Relaxed structures: P4/mbm Mo3B2(110) on I-4 Ni3P(101)

3 cells of Mo3B2(110) on 2 of Ni3P(101), with [1-10] along [010]; the film is strained by +4.4% and +4.0% in the plane and −2.7% along its normal. The learned potential PET-MAD placed the film on the substrate, for up to three pairs of terminations. DFT then relaxed up to 6 Å on each side of the interface, with the rest of the substrate held and the rest of the film rigid, and the same atoms of each slab alone.

The interface (36 B, 54 Mo, 72 Ni and 24 P atoms), relaxed in r2SCAN+rVV10:
186
Lattice="-5.9117 6.5784 0 -7.3202 -6.5784 0 0 0 38.4" pbc="T T F"
P -6.282 -5.289 7.654
P -5.578 1.289 7.654
Ni -6.357 -0.648 8.149
Ni -5.652 5.931 8.149
Ni -8.326 -4.937 8.316
Ni -7.621 1.641 8.316
Ni -10.166 1.119 8.532
Ni -3.55 1.119 8.532
Ni -10.573 -1.449 8.599
Ni -3.957 -1.45 8.599
Ni -5.605 -3.371 8.666
Ni -4.901 3.208 8.666
P -9.913 -3.495 9.002
P -9.209 3.083 9.002
Ni -7.941 -2.513 9.151
Ni -7.237 4.065 9.151
Ni -8.343 -0.24 9.69
Ni -1.727 -0.24 9.69
Ni -6.48 -5.513 9.935
Ni -5.775 1.066 9.935
Ni -5.842 -1.389 10.314
P -10.472 -0.138 10.306
P -3.856 -0.138 10.306
Ni -5.138 5.189 10.314
Ni -8.611 -4.387 10.715
P -6.59 -3.386 10.655
Ni -7.907 2.192 10.715
P -5.886 3.192 10.655
Ni -9.969 -2.171 10.936
Ni -3.353 -2.172 10.936
Ni -10.417 2.155 10.858
Ni -3.801 2.155 10.858
P -7.096 0.122 11.45
P -0.481 0.121 11.45
Ni -7.775 -1.964 11.843
Ni -7.071 4.615 11.843
Ni -9.179 0.323 12.052
Ni -2.563 0.323 12.052
Ni -11.599 -0.134 12.292
Ni -4.983 -0.134 12.292
Ni -5.259 -2.71 12.437
Ni -4.555 3.868 12.437
Ni -6.915 -4.606 12.542
Ni -6.21 1.972 12.542
Ni -9.357 -3.785 12.967
Ni -8.652 2.793 12.967
P -10.593 1.798 13.087
P -3.977 1.798 13.087
Ni -9.742 -1.522 13.579
Ni -3.096 -1.485 13.632
Ni -7.224 -0.196 13.669
Ni -0.627 -0.16 13.682
Ni -7.258 -2.608 14.182
P -11.942 -1.366 14.155
P -5.275 -1.387 14.172
Ni -6.555 4.002 14.165
P -7.999 -4.607 14.504
Ni -9.282 0.873 14.509
P -7.292 1.964 14.495
Ni -5.24 0.83 14.654
Ni -11.87 0.862 14.677
Ni -2.697 0.953 14.682
Ni -4.667 -3.38 14.799
Ni -4.023 3.225 14.816
P -8.485 -1.218 15.401
P -1.855 -1.085 15.442
Ni -10.577 -0.95 15.845
Ni -8.41 3.379 15.771
Ni -9.12 -3.363 15.917
Ni -3.943 -1.014 16.002
Ni -6.378 -1.453 16.217
Ni -5.701 5.151 16.245
Ni -6.431 -3.916 16.296
Ni -7.626 0.698 16.255
Ni -0.85 0.744 16.265
Ni -5.964 2.617 16.259
Ni -10.084 1.469 16.674
P -5.257 0.49 16.815
P -12.057 0.556 16.974
Ni -3.931 3.864 17.277
Ni -4.351 -2.874 17.528
Ni -8.633 -1.746 17.701
Ni -1.97 -1.587 17.699
Ni -2.7 0.739 17.788
Ni -7.864 -4.131 18.124
Ni -7.86 2.619 18.115
P -5.974 3.828 18.172
P -6.447 -2.399 18.268
Ni -10.748 -0.518 18.301
Ni -6.773 -0.095 18.323
P -8.863 0.736 18.266
Ni -4.835 1.855 18.337
P -2.618 2.763 18.449
Ni -0.255 -0.061 18.723
Ni -5.481 -4.678 18.806
Ni -4.349 -0.744 18.788
B -2.328 -0.498 19.43
B -4.785 -2.749 19.518
B -7.214 -4.968 19.78
Mo -4.126 3.912 20.073
Mo -8.9 -0.622 20.203
Mo -6.545 1.617 20.191
Mo -9.216 2.19 20.418
Mo -6.878 4.375 20.369
Mo -8.665 -3.3 20.511
Mo -6.267 -1.198 20.537
Mo -3.739 1.119 20.491
Mo -11.614 -0.029 20.601
Mo -3.564 -1.668 21.216
Mo -5.967 -3.855 21.331
Mo -1.14 0.475 21.283
B -10.178 -1.693 21.748
B -5.29 2.74 21.704
B -7.718 0.517 21.766
B -4.069 -3.518 22.631
B -1.663 -1.355 22.61
B -3.017 0.172 22.63
Mo -5.428 0.462 22.628
Mo -9.962 0.575 22.641
Mo -3.017 2.679 22.598
Mo -7.55 2.775 22.622
Mo -5.138 4.963 22.632
B -6.546 -5.714 22.689
B -7.891 -4.218 22.653
B -5.427 -2.013 22.663
Mo -7.897 -1.75 22.685
B -5.287 2.72 23.547
B -10.179 -1.668 23.582
B -7.717 0.525 23.576
Mo -5.98 -3.864 24.089
Mo -3.543 -1.674 24.053
Mo -1.131 0.512 24.069
Mo -8.705 -3.328 24.714
Mo -6.24 -1.109 24.715
Mo -11.651 -0.029 24.714
Mo -3.816 1.08 24.708
Mo -9.194 2.168 24.714
Mo -6.768 4.346 24.708
Mo -8.947 -0.575 25.346
Mo -6.507 1.618 25.346
Mo -4.067 3.811 25.346
B -7.212 -4.962 25.843
B -4.772 -2.769 25.843
B -2.332 -0.577 25.843
Mo -7 -2.745 26.731
Mo -4.56 -0.552 26.731
Mo -10.899 1.598 26.731
Mo -2.119 1.641 26.731
Mo -8.459 3.791 26.731
Mo -6.019 5.984 26.731
B -9.511 -2.403 26.775
B -10.825 -0.941 26.775
B -7.071 -0.21 26.775
B -8.385 1.252 26.775
B -4.63 1.983 26.775
B -5.945 3.445 26.775
B -7.211 -4.961 27.694
B -4.771 -2.768 27.694
B -2.331 -0.575 27.694
Mo -8.949 -0.574 28.194
Mo -6.509 1.619 28.194
Mo -4.069 3.812 28.194
Mo -8.718 -3.289 28.867
Mo -6.278 -1.096 28.867
Mo -11.622 -0.056 28.869
Mo -3.838 1.097 28.867
Mo -9.182 2.136 28.869
Mo -6.742 4.329 28.869
Mo -5.992 -3.863 29.494
Mo -3.552 -1.67 29.494
Mo -1.112 0.523 29.494
B -10.168 -1.672 30.089
B -7.728 0.521 30.089
B -5.288 2.714 30.089
Mo -7.832 -1.818 30.712
Mo -5.392 0.375 30.712
Mo -10.067 0.668 30.715
Mo -2.952 2.568 30.712
Mo -7.627 2.861 30.715
Mo -5.187 5.053 30.715
B -6.579 -5.667 30.791
B -7.848 -4.255 30.788
B -4.139 -3.474 30.791
B -5.408 -2.062 30.788
B -1.699 -1.281 30.791
B -2.968 0.131 30.788

The strained slab of P4/mbm Mo3B2(110) alone (36 B and 54 Mo atoms), relaxed in r2SCAN+rVV10:
90
Lattice="-5.9117 6.5784 0 -7.3202 -6.5784 0 0 0 24" pbc="T T F"
B -7.224 -4.955 6.511
B -4.784 -2.762 6.51
B -2.344 -0.569 6.511
Mo -8.96 -0.569 6.888
Mo -6.52 1.624 6.888
Mo -4.08 3.817 6.888
Mo -8.666 -3.35 7.182
Mo -6.225 -1.157 7.182
Mo -11.693 0.019 7.182
Mo -3.785 1.036 7.182
Mo -9.254 2.212 7.182
Mo -6.814 4.405 7.182
Mo -6.004 -3.858 7.96
Mo -3.564 -1.665 7.96
Mo -1.124 0.527 7.96
B -10.18 -1.665 8.398
B -7.74 0.527 8.398
B -5.3 2.72 8.398
B -6.516 -5.742 9.337
B -7.932 -4.167 9.337
B -4.076 -3.549 9.337
B -5.492 -1.974 9.337
Mo -7.929 -1.716 9.304
B -1.636 -1.356 9.337
B -3.052 0.219 9.337
Mo -5.49 0.477 9.304
Mo -9.991 0.579 9.304
Mo -3.049 2.67 9.304
Mo -7.551 2.771 9.304
Mo -5.111 4.964 9.304
B -10.18 -1.665 10.232
B -7.74 0.528 10.232
B -5.3 2.721 10.232
Mo -6.004 -3.857 10.746
Mo -3.564 -1.665 10.746
Mo -1.124 0.528 10.746
Mo -8.71 -3.301 11.394
Mo -6.27 -1.108 11.394
Mo -11.649 -0.03 11.395
Mo -3.83 1.085 11.394
Mo -9.209 2.163 11.395
Mo -6.769 4.356 11.395
Mo -8.959 -0.568 12.024
Mo -6.519 1.625 12.024
Mo -4.079 3.817 12.024
B -7.224 -4.955 12.521
B -4.784 -2.763 12.521
B -2.344 -0.57 12.521
Mo -7.012 -2.738 13.409
Mo -4.572 -0.545 13.409
Mo -10.911 1.605 13.409
Mo -2.131 1.647 13.409
Mo -8.471 3.798 13.409
Mo -6.031 5.99 13.409
B -9.523 -2.396 13.453
B -10.837 -0.934 13.453
B -7.083 -0.204 13.453
B -8.397 1.258 13.453
B -4.642 1.989 13.453
B -5.957 3.451 13.453
B -7.223 -4.954 14.372
B -4.783 -2.762 14.372
B -2.343 -0.569 14.372
Mo -8.961 -0.567 14.872
Mo -6.521 1.625 14.872
Mo -4.081 3.818 14.872
Mo -8.73 -3.282 15.545
Mo -6.29 -1.089 15.545
Mo -11.634 -0.05 15.547
Mo -3.85 1.104 15.545
Mo -9.194 2.143 15.547
Mo -6.754 4.336 15.547
Mo -6.004 -3.856 16.172
Mo -3.564 -1.664 16.172
Mo -1.124 0.529 16.172
B -10.18 -1.665 16.767
B -7.74 0.527 16.767
B -5.3 2.72 16.767
Mo -7.844 -1.811 17.389
Mo -5.404 0.382 17.389
Mo -10.079 0.674 17.393
Mo -2.964 2.575 17.389
Mo -7.639 2.867 17.393
Mo -5.199 5.06 17.393
B -6.591 -5.66 17.469
B -7.86 -4.248 17.466
B -4.151 -3.467 17.469
B -5.42 -2.056 17.466
B -1.711 -1.274 17.469
B -2.98 0.137 17.466

The interface (36 B, 54 Mo, 72 Ni and 24 P atoms), relaxed in r2SCAN+rVV10:
186
Lattice="-5.9117 6.5784 0 -7.3202 -6.5784 0 0 0 36" pbc="T T F"
Ni -7.68 -5.872 6.577
Ni -6.976 0.707 6.577
Ni -5.013 -4.254 6.741
Ni -4.308 2.325 6.741
P -9.078 1.166 6.868
P -2.462 1.166 6.868
Ni -11.009 -0.104 7.029
Ni -4.393 -0.104 7.029
P -5.09 -2.131 7.216
P -4.386 4.447 7.216
Ni -7.12 -3.083 7.444
Ni -6.415 3.496 7.444
Ni -9.653 -3.142 7.568
Ni -8.949 3.436 7.568
Ni -8.632 -0.791 7.764
Ni -2.016 -0.791 7.764
P -6.393 -5.176 8.087
P -5.689 1.403 8.087
Ni -6.349 -0.806 8.476
Ni -5.645 5.772 8.476
Ni -8.483 -4.981 8.716
Ni -7.779 1.597 8.716
Ni -10.177 1.109 9.026
Ni -3.561 1.109 9.026
Ni -10.488 -1.469 9.133
Ni -3.872 -1.469 9.133
Ni -5.502 -3.34 9.27
Ni -4.797 3.238 9.27
Ni -7.982 -2.533 9.629
Ni -7.278 4.045 9.629
P -9.913 -3.538 9.759
P -9.208 3.041 9.759
Ni -6.523 -5.497 10.294
Ni -8.348 -0.257 10.251
Ni -1.732 -0.257 10.251
Ni -5.819 1.082 10.294
Ni -5.862 -1.337 10.824
P -10.519 -0.127 10.841
P -3.903 -0.127 10.841
Ni -5.157 5.241 10.824
P -6.588 -3.366 11.203
P -5.883 3.212 11.203
Ni -8.572 -4.393 11.267
Ni -7.868 2.186 11.267
Ni -10.473 2.099 11.392
Ni -3.857 2.099 11.392
Ni -9.986 -2.144 11.513
Ni -3.371 -2.144 11.513
P -7.088 0.149 11.967
P -0.472 0.149 11.967
Ni -7.771 -1.954 12.395
Ni -7.059 4.628 12.397
Ni -9.187 0.264 12.565
Ni -2.561 0.275 12.611
Ni -4.99 -0.131 12.831
Ni -5.267 -2.701 12.946
Ni -11.604 -0.173 12.871
Ni -4.551 3.846 12.98
Ni -6.895 -4.608 13.057
Ni -6.198 1.983 13.099
Ni -9.341 -3.785 13.513
Ni -8.642 2.865 13.527
P -3.949 1.746 13.63
P -10.573 1.832 13.586
Ni -9.778 -1.493 14.237
Ni -7.24 -0.153 14.208
Ni -0.588 -0.18 14.224
Ni -3.187 -1.437 14.258
P -5.374 -1.387 14.644
Ni -7.31 -2.599 14.703
P -11.938 -1.435 14.73
Ni -6.579 4.002 14.731
P -7.968 -4.653 15.049
Ni -9.289 0.879 14.998
P -7.275 1.981 15.05
Ni -2.612 0.945 15.228
Ni -11.857 0.976 15.188
Ni -4.681 -3.296 15.328
Ni -5.186 0.764 15.261
Ni -3.968 3.107 15.311
P -8.553 -1.156 16.048
P -1.986 -1.076 16.027
Ni -8.776 -3.328 16.541
Ni -8.22 3.408 16.537
Ni -6.362 -1.301 16.608
Ni -5.783 5.449 16.617
Ni -10.628 -1.611 16.761
Ni -7.732 0.766 16.843
Ni -5.834 2.641 16.878
Ni -9.953 1.862 17.072
P -11.562 0.384 17.213
Ni -3.965 -1.468 17.308
Ni -6.359 -3.839 17.377
P -5.406 0.48 17.446
Ni -1.507 0.641 17.42
Ni -3.348 2.255 17.494
B -3.367 0.271 18.25
B -8.195 -4.19 18.266
B -5.72 -2.131 18.297
Mo -9.757 0.025 18.811
Mo -7.558 2.366 18.823
Mo -4.977 4.439 18.775
Mo -1.808 -1.558 18.972
Mo -9.638 -2.579 19.123
Mo -7.136 -0.428 19.148
Mo -6.769 -5.879 19.213
Mo -4.236 -3.649 19.175
Mo -4.922 1.816 19.301
Mo -6.988 -3.128 19.939
Mo -2.146 1.248 19.928
Mo -4.466 -0.996 19.954
B -11.144 -0.957 20.382
B -8.696 1.237 20.427
B -6.295 3.468 20.402
B -7.538 -4.985 21.318
B -8.883 -3.478 21.299
B -5.074 -2.806 21.33
B -6.411 -1.301 21.316
Mo -8.877 -1.007 21.328
B -2.61 -0.612 21.287
B -3.985 0.878 21.342
Mo -6.488 1.141 21.343
Mo -10.943 1.292 21.252
Mo -3.972 3.404 21.322
Mo -8.502 3.499 21.317
Mo -6.11 5.665 21.268
B -11.149 -0.948 22.217
B -8.72 1.246 22.245
B -6.265 3.443 22.24
Mo -6.969 -3.153 22.738
Mo -4.519 -0.955 22.746
Mo -2.092 1.238 22.74
Mo -6.713 -5.893 23.367
Mo -4.276 -3.697 23.38
Mo -9.675 -2.592 23.38
Mo -1.816 -1.498 23.379
Mo -7.228 -0.408 23.39
Mo -4.794 1.794 23.388
Mo -9.923 0.147 24.015
Mo -7.483 2.34 24.015
Mo -5.043 4.533 24.015
B -8.188 -4.24 24.512
B -5.748 -2.048 24.512
B -3.308 0.145 24.512
Mo -5.963 -4.258 25.4
Mo -3.523 -2.066 25.4
Mo -7.976 -2.023 25.401
B -10.487 -1.681 25.444
B -11.801 -0.219 25.445
Mo -1.083 0.127 25.4
Mo -5.536 0.17 25.401
B -8.047 0.512 25.444
B -9.361 1.974 25.445
Mo -3.096 2.363 25.401
B -5.607 2.705 25.444
B -6.921 4.167 25.445
B -8.187 -4.239 26.363
B -5.747 -2.046 26.363
B -3.307 0.147 26.363
Mo -9.925 0.148 26.863
Mo -7.485 2.341 26.863
Mo -5.045 4.534 26.863
Mo -6.686 -5.913 27.538
Mo -4.246 -3.72 27.538
Mo -9.694 -2.567 27.536
Mo -1.806 -1.527 27.538
Mo -7.254 -0.374 27.536
Mo -4.814 1.819 27.536
Mo -6.968 -3.141 28.164
Mo -4.528 -0.948 28.164
Mo -2.088 1.244 28.164
B -11.144 -0.95 28.759
B -8.704 1.243 28.759
B -6.264 3.435 28.759
Mo -8.808 -1.096 29.381
Mo -6.368 1.097 29.381
Mo -11.044 1.39 29.384
Mo -3.928 3.29 29.381
Mo -8.604 3.582 29.384
Mo -6.163 5.775 29.384
B -7.555 -4.945 29.46
B -8.824 -3.533 29.458
B -5.115 -2.752 29.46
B -6.384 -1.34 29.458
B -2.675 -0.559 29.46
B -3.944 0.853 29.458

The interface (36 B, 54 Mo, 72 Ni and 24 P atoms), relaxed in r2SCAN+rVV10:
186
Lattice="-5.9117 6.5784 0 -7.3202 -6.5784 0 0 0 38.4" pbc="T T F"
Ni -7.68 -5.872 7.51
Ni -6.976 0.707 7.51
Ni -5.013 -4.254 7.673
Ni -4.308 2.325 7.673
P -9.078 1.166 7.8
P -2.462 1.166 7.8
Ni -11.009 -0.104 7.962
Ni -4.393 -0.104 7.962
P -5.09 -2.131 8.148
P -4.386 4.447 8.148
Ni -7.12 -3.083 8.377
Ni -6.415 3.496 8.377
Ni -9.653 -3.142 8.5
Ni -8.949 3.436 8.5
Ni -8.632 -0.791 8.697
Ni -2.016 -0.791 8.697
P -6.393 -5.176 9.02
P -5.689 1.403 9.02
Ni -6.349 -0.806 9.408
Ni -5.645 5.772 9.408
Ni -8.483 -4.981 9.648
Ni -7.779 1.597 9.648
Ni -10.177 1.109 9.958
Ni -3.561 1.109 9.958
Ni -10.488 -1.469 10.065
Ni -3.872 -1.469 10.065
Ni -5.502 -3.34 10.202
Ni -4.797 3.238 10.202
Ni -7.982 -2.533 10.561
Ni -7.278 4.045 10.561
P -9.913 -3.538 10.691
P -9.208 3.041 10.691
Ni -6.523 -5.497 11.226
Ni -8.348 -0.257 11.183
Ni -1.732 -0.257 11.183
Ni -5.819 1.082 11.226
Ni -5.862 -1.337 11.757
P -10.519 -0.127 11.774
P -3.903 -0.127 11.774
Ni -5.157 5.241 11.757
P -6.588 -3.366 12.135
P -5.883 3.212 12.135
Ni -8.572 -4.393 12.2
Ni -7.868 2.186 12.2
Ni -10.473 2.099 12.324
Ni -3.857 2.099 12.324
Ni -9.986 -2.144 12.445
Ni -3.371 -2.144 12.445
P -7.088 0.149 12.899
P -0.472 0.149 12.899
Ni -7.764 -1.957 13.336
Ni -7.061 4.623 13.353
Ni -9.183 0.305 13.499
Ni -2.564 0.26 13.512
Ni -11.613 -0.138 13.791
Ni -4.994 -0.131 13.752
Ni -5.265 -2.741 13.878
Ni -4.592 3.92 13.925
Ni -6.92 -4.596 14.046
Ni -6.216 2.012 14.053
Ni -9.341 -3.785 14.423
Ni -8.69 2.802 14.419
P -3.981 1.816 14.541
P -10.651 1.773 14.567
Ni -9.769 -1.467 15.051
Ni -0.561 -0.153 15.11
Ni -7.224 -0.143 15.143
Ni -3.121 -1.506 15.203
P -5.304 -1.415 15.544
Ni -7.278 -2.631 15.683
P -11.961 -1.312 15.741
Ni -6.647 4.109 15.753
Ni -2.625 0.801 15.946
P -8.065 -4.629 16.021
Ni -9.342 0.913 16.009
P -7.327 2.064 15.981
Ni -5.217 0.848 16.124
Ni -3.782 3.302 16.155
Ni -4.636 -3.383 16.259
Ni -11.974 0.952 16.361
P -8.497 -1.083 16.81
P -1.97 -1.199 17.122
Ni -6.352 -1.184 17.45
Ni -8.939 -3.192 17.503
Ni -10.548 -1.138 17.475
Ni -5.651 2.882 17.62
Ni -7.674 0.841 17.71
Ni -3.561 1.745 17.838
Ni -8.021 3.226 17.856
Ni -5.68 5.452 17.871
Ni -1.314 0.837 18.038
P -4.644 -0.041 18.079
Ni -6.314 -3.458 18.158
Ni -3.999 -2.067 18.203
Ni -10.253 1.515 18.182
P -6.502 -5.576 18.636
Mo -8.44 -1.068 19.396
Mo -3.576 3.471 19.469
Mo -5.99 1.211 19.605
Mo -6.24 3.87 19.85
Mo -8.225 -3.784 19.889
Mo -5.733 -1.575 19.934
Mo -11.046 -0.533 19.92
Mo -8.618 1.71 19.91
Mo -3.225 0.575 19.985
Mo -0.553 0.034 20.627
Mo -5.456 -4.306 20.652
Mo -2.957 -2.193 20.694
B -9.61 -2.146 21.11
B -7.209 0.034 21.113
B -4.714 2.275 21.126
B -7.328 -4.7 21.994
B -4.88 -2.498 21.997
Mo -7.372 -2.2 21.995
B -2.42 -0.345 22.021
Mo -4.912 -0.016 22.041
Mo -9.427 0.108 22.013
B -11.913 0.427 22
Mo -2.478 2.165 22
B -9.476 2.587 22.001
Mo -4.545 4.487 22.036
B -7.004 4.781 21.995
Mo -6.988 2.313 22.06
B -9.619 -2.141 22.95
B -7.189 0.046 22.956
B -4.733 2.256 22.959
Mo -5.443 -4.331 23.462
Mo -3 -2.145 23.472
Mo -0.558 0.044 23.458
Mo -8.14 -3.788 24.083
Mo -5.698 -1.601 24.087
Mo -11.094 -0.49 24.084
Mo -3.251 0.597 24.088
Mo -8.662 1.701 24.09
Mo -6.218 3.89 24.091
Mo -8.397 -1.045 24.718
Mo -5.957 1.147 24.718
Mo -3.517 3.34 24.718
B -6.662 -5.433 25.214
B -4.222 -3.24 25.214
B -1.782 -1.047 25.214
Mo -6.45 -3.21 26.145
B -8.952 -2.885 26.145
B -10.285 -1.401 26.144
Mo -4.01 -1.017 26.145
B -6.512 -0.692 26.145
B -7.845 0.791 26.144
Mo -10.35 1.118 26.146
Mo -1.57 1.176 26.145
B -4.071 1.501 26.145
B -5.405 2.984 26.144
Mo -7.91 3.31 26.146
Mo -5.47 5.503 26.146
B -6.662 -5.432 27.056
B -4.222 -3.239 27.056
B -1.782 -1.046 27.056
Mo -8.399 -1.046 27.565
Mo -5.959 1.147 27.565
Mo -3.519 3.339 27.565
Mo -8.141 -3.79 28.235
Mo -5.701 -1.597 28.235
Mo -11.097 -0.499 28.237
Mo -3.261 0.596 28.235
Mo -8.657 1.694 28.237
Mo -6.217 3.887 28.237
Mo -5.443 -4.338 28.87
Mo -3.003 -2.145 28.87
Mo -0.563 0.048 28.87
B -9.62 -2.147 29.232
B -7.18 0.046 29.232
B -4.74 2.239 29.232
B -7.271 -4.762 30.158
B -4.831 -2.57 30.158
Mo -7.429 -2.128 30.211
B -2.391 -0.377 30.158
Mo -9.375 0.031 30.212
Mo -4.989 0.065 30.211
B -11.973 0.474 30.161
Mo -6.935 2.224 30.212
Mo -2.549 2.258 30.211
B -9.533 2.666 30.161
Mo -4.495 4.417 30.212
B -7.093 4.859 30.161
B -9.618 -2.146 30.922
B -7.178 0.046 30.922
B -4.738 2.239 30.922

The strained slab of P4/mbm Mo3B2(110) alone (36 B and 54 Mo atoms), relaxed in r2SCAN+rVV10:
90
Lattice="-5.9117 6.5784 0 -7.3202 -6.5784 0 0 0 25.6" pbc="T T F"
Mo -8.408 -1.032 7.111
Mo -5.968 1.161 7.111
Mo -3.528 3.354 7.111
Mo -8.209 -3.707 7.514
Mo -5.769 -1.514 7.514
Mo -11.04 -0.557 7.513
Mo -3.329 0.678 7.514
Mo -8.6 1.636 7.513
Mo -6.161 3.829 7.513
Mo -5.45 -4.323 8.233
Mo -3.01 -2.131 8.233
Mo -0.57 0.062 8.233
B -9.626 -2.13 8.689
B -7.186 0.063 8.689
B -4.746 2.256 8.689
B -7.332 -4.684 9.533
B -4.891 -2.491 9.533
B -2.451 -0.299 9.533
B -11.921 0.423 9.533
B -9.481 2.616 9.533
B -7.041 4.808 9.533
Mo -7.36 -2.199 9.555
Mo -4.92 -0.006 9.555
Mo -9.454 0.132 9.557
Mo -2.48 2.187 9.555
Mo -7.014 2.324 9.557
Mo -4.574 4.517 9.558
B -9.626 -2.13 10.521
B -7.186 0.063 10.521
B -4.746 2.255 10.521
Mo -5.45 -4.323 11.009
Mo -3.01 -2.13 11.009
Mo -0.57 0.063 11.009
Mo -8.144 -3.78 11.637
Mo -5.704 -1.587 11.637
Mo -11.108 -0.482 11.638
Mo -3.264 0.606 11.637
Mo -8.668 1.711 11.638
Mo -6.228 3.904 11.638
Mo -8.405 -1.033 12.268
Mo -5.965 1.16 12.268
Mo -3.525 3.352 12.268
B -6.67 -5.42 12.765
B -4.23 -3.228 12.765
B -1.79 -1.035 12.765
Mo -6.458 -3.197 13.696
B -8.959 -2.872 13.695
B -10.293 -1.389 13.695
Mo -4.018 -1.004 13.696
B -6.519 -0.679 13.695
B -7.853 0.804 13.695
Mo -10.357 1.13 13.696
Mo -1.578 1.188 13.696
B -4.079 1.513 13.695
B -5.413 2.997 13.695
Mo -7.917 3.323 13.696
Mo -5.477 5.516 13.696
B -6.67 -5.42 14.606
B -4.23 -3.227 14.606
B -1.79 -1.034 14.606
Mo -8.407 -1.034 15.115
Mo -5.967 1.159 15.115
Mo -3.527 3.352 15.115
Mo -8.149 -3.778 15.786
Mo -5.709 -1.585 15.786
Mo -11.105 -0.486 15.788
Mo -3.269 0.608 15.786
Mo -8.665 1.706 15.788
Mo -6.224 3.899 15.788
Mo -5.451 -4.325 16.421
Mo -3.011 -2.132 16.421
Mo -0.571 0.06 16.421
B -9.628 -2.134 16.783
B -7.188 0.059 16.783
B -4.747 2.251 16.783
B -7.279 -4.75 17.709
B -4.838 -2.557 17.709
B -2.398 -0.364 17.709
B -11.98 0.486 17.712
B -9.54 2.679 17.712
B -7.1 4.872 17.712
Mo -7.437 -2.115 17.761
Mo -9.383 0.043 17.763
Mo -4.997 0.077 17.761
Mo -6.942 2.236 17.763
Mo -2.557 2.27 17.761
Mo -4.502 4.429 17.763
B -9.626 -2.134 18.473
B -7.186 0.059 18.473
B -4.746 2.252 18.473
